Relaxed crystal structures

CuTlAs (P4/nmm), relaxed in r2SCAN:
{"group": "P4/nmm", "origin": 2, "cell": {"a": 3.917, "c": 8.633}, "sites": [["Cu", "2a", 0.75, 0.25, 0], ["Tl", "2c", 0.25, 0.25, 0.3455], ["As", "2c", 0.25, 0.25, 0.8293]]}

MgNiCu (Cmcm), relaxed in r2SCAN:
{"group": "Cmcm", "cell": {"a": 3.994, "b": 8.712, "c": 4.796}, "sites": [["Mg", "4c", 0, 0.2835, 0.25], ["Ni", "4c", 0, 0.5706, 0.25], ["Cu", "4a", 0, 0, 0]]}

YRuCu (Imma), relaxed in r2SCAN:
{"group": "Imma", "cell": {"a": 5.087, "b": 5.147, "c": 7.78}, "sites": [["Y", "4e", 0, 0.25, 0.6275], ["Ru", "4a", 0, 0, 0], ["Cu", "4c", 0.25, 0.25, 0.25]]}

YRuCu (Pnma), relaxed in r2SCAN:
{"group": "Pnma", "cell": {"a": 7.073, "b": 4.131, "c": 7.362}, "sites": [["Y", "4c", 0.0061, 0.25, 0.6972], ["Cu", "4c", 0.1905, 0.25, 0.0854], ["Ru", "4c", 0.7946, 0.25, 0.0909]]}

CaRhCu (Imma), relaxed in r2SCAN:
{"group": "Imma", "cell": {"a": 5.101, "b": 5.412, "c": 7.37}, "sites": [["Ca", "4e", 0, 0.25, 0.6271], ["Rh", "4a", 0, 0, 0], ["Cu", "4c", 0.25, 0.25, 0.25]]}

CaRhCu (Pnma), relaxed in r2SCAN:
{"group": "Pnma", "cell": {"a": 7.046, "b": 4.271, "c": 7.232}, "sites": [["Ca", "4c", -0.0005, 0.25, 0.6928], ["Cu", "4c", 0.1954, 0.25, 0.0968], ["Rh", "4c", 0.826, 0.25, 0.0803]]}
